Relaxed structures from a DFT study of the gas-phase ligand exchange Al(CH3CH(CH3)O)(CH3)2 + SiH2Cl2 → Al(CH3)2Cl + SiH2ClOCH(CH3)2

They can include metastable forms and fragments. Learned potentials proposed many of the starting structures.

A free molecule (3 C, 1 Cl, 9 H, 1 O and 1 Si atoms, singlet), relaxed in ωB97X-D3(BJ):
15
pbc="F F F"
C 0.955 -1.117 -0.808
H 1.268 -0.493 -1.658
H 0.27 -1.895 -1.18
H 1.847 -1.607 -0.386
C 0.259 -0.273 0.249
H 0.956 0.516 0.594
C -0.204 -1.082 1.452
H -0.7 -0.433 2.19
H -0.92 -1.855 1.132
H 0.652 -1.575 1.939
O -0.895 0.352 -0.343
Si -0.967 1.952 -0.619
H -0.659 2.726 0.607
H -2.304 2.249 -1.164
Cl 0.442 2.532 -2.005

The products' complex (1 Al, 5 C, 2 Cl, 15 H, 1 O and 1 Si atoms, singlet), relaxed in ωB97X-D3(BJ):
25
pbc="F F F"
Al -0.051 1.356 -0.661
C 1.409 0.882 -1.872
H 2.329 0.484 -1.416
H 1.088 0.181 -2.662
H 1.698 1.816 -2.387
C -1.783 1.788 -1.462
H -2.33 0.878 -1.77
H -2.452 2.375 -0.814
H -1.623 2.382 -2.379
C 1.678 -0.892 1.335
H 2.229 -0.336 0.565
H 2.26 -1.786 1.606
H 1.588 -0.251 2.224
C 0.312 -1.32 0.829
H -0.216 -1.873 1.624
C 0.33 -2.17 -0.425
H -0.695 -2.415 -0.739
H 0.842 -1.649 -1.246
H 0.866 -3.11 -0.222
O -0.519 -0.126 0.565
Cl 0.541 2.669 0.971
Si -1.548 0.339 1.818
H -2.265 1.548 1.42
H -0.782 0.412 3.072
Cl -2.907 -1.183 2.027

An intermediate (1 Al, 5 C, 2 Cl, 15 H, 1 O and 1 Si atoms, singlet), relaxed in ωB97X-D3(BJ):
25
pbc="F F F"
Al 0.096 -1.279 0.631
C 1.841 -2.078 0.308
H 2.663 -1.401 0.594
H 1.967 -3.008 0.889
H 1.985 -2.345 -0.753
C -1.597 -2.143 0.21
H -1.671 -3.136 0.686
H -1.71 -2.306 -0.876
H -2.462 -1.548 0.547
C 0.903 0.694 -1.828
H 0.896 1.299 -2.747
H 1.932 0.651 -1.442
H 0.589 -0.328 -2.099
C -0.04 1.29 -0.793
H 0.3 2.312 -0.546
C -1.489 1.337 -1.256
H -1.847 0.326 -1.509
H -1.586 1.974 -2.149
H -2.135 1.744 -0.465
O 0.054 0.529 0.424
Cl 0.417 2.284 4.01
Si 0.24 1.502 2.034
H -1 2.228 1.705
H 1.569 1.95 1.575
Cl 0.086 -0.546 2.849

The products' complex (1 Al, 5 C, 2 Cl, 15 H, 1 O and 1 Si atoms, singlet), relaxed in ωB97X-D3(BJ):
25
pbc="F F F"
Al 1.245 0.871 0.098
C 1.244 1.589 1.913
H 0.373 2.228 2.133
H 1.274 0.79 2.674
H 2.146 2.206 2.069
C 0.649 1.886 -1.464
H 0.692 1.287 -2.389
H -0.358 2.33 -1.392
H 1.353 2.726 -1.606
C -1.754 0.352 0.818
H -1.403 0.366 1.859
H -1.478 1.3 0.334
H -2.853 0.287 0.823
C -1.205 -0.85 0.073
H -1.522 -1.761 0.594
C -1.61 -0.924 -1.387
H -1.182 -1.816 -1.868
H -2.706 -0.995 -1.46
H -1.279 -0.03 -1.935
O 0.272 -0.838 0.162
Cl 3.125 -0.138 -0.362
Si 1.217 -2.25 0.056
H 2.147 -2.323 1.184
H 1.708 -2.473 -1.307
Cl -0.095 -3.821 0.38

The products' complex (1 Al, 5 C, 2 Cl, 15 H, 1 O and 1 Si atoms, singlet), relaxed in ωB97X-D3(BJ):
25
pbc="F F F"
Al 0.946 0.941 -0.741
C 2.791 0.577 -0.215
H 3.061 0.934 0.792
H 3.003 -0.506 -0.249
H 3.49 1.06 -0.921
C 0.321 0.307 -2.483
H 0.262 -0.789 -2.595
H -0.644 0.737 -2.793
H 1.068 0.649 -3.223
C -0.614 -2.112 0.227
H -0.176 -2.029 -0.778
H 0.161 -2.457 0.927
H -1.416 -2.865 0.194
C -1.183 -0.781 0.679
H -1.569 -0.89 1.704
C -2.274 -0.212 -0.209
H -1.945 -0.147 -1.254
H -3.157 -0.868 -0.161
H -2.57 0.792 0.129
O -0.066 0.179 0.775
Cl 0.13 -0.272 3.728
Si 0.038 1.093 2.192
H 1.295 1.837 2.201
H -1.204 1.858 2.376
Cl 0.255 2.962 -0.304

The reactants' complex (1 Al, 5 C, 2 Cl, 15 H, 1 O and 1 Si atoms, singlet), relaxed in ωB97X-D3(BJ):
25
pbc="F F F"
Al 1.015 1.025 0.014
C 0.544 2.573 1.103
H 1.357 3.32 1.106
H -0.356 3.085 0.722
H 0.351 2.3 2.154
C 1.173 1.037 -1.929
H 1.49 0.056 -2.32
H 0.224 1.305 -2.425
H 1.92 1.779 -2.26
C -2.099 0.275 0.175
H -2.069 0.85 1.111
H -1.771 0.925 -0.654
H -3.142 -0.014 -0.023
C -1.237 -0.972 0.269
H -1.567 -1.6 1.106
C -1.188 -1.783 -1.013
H -0.534 -2.658 -0.894
H -2.199 -2.139 -1.263
H -0.815 -1.17 -1.848
O 0.117 -0.53 0.608
Cl 0.402 -3.088 1.91
Si 1.462 -1.385 1.24
H 2.036 -1.03 2.545
H 2.237 0.125 0.739
Cl 2.648 -2.287 -0.174
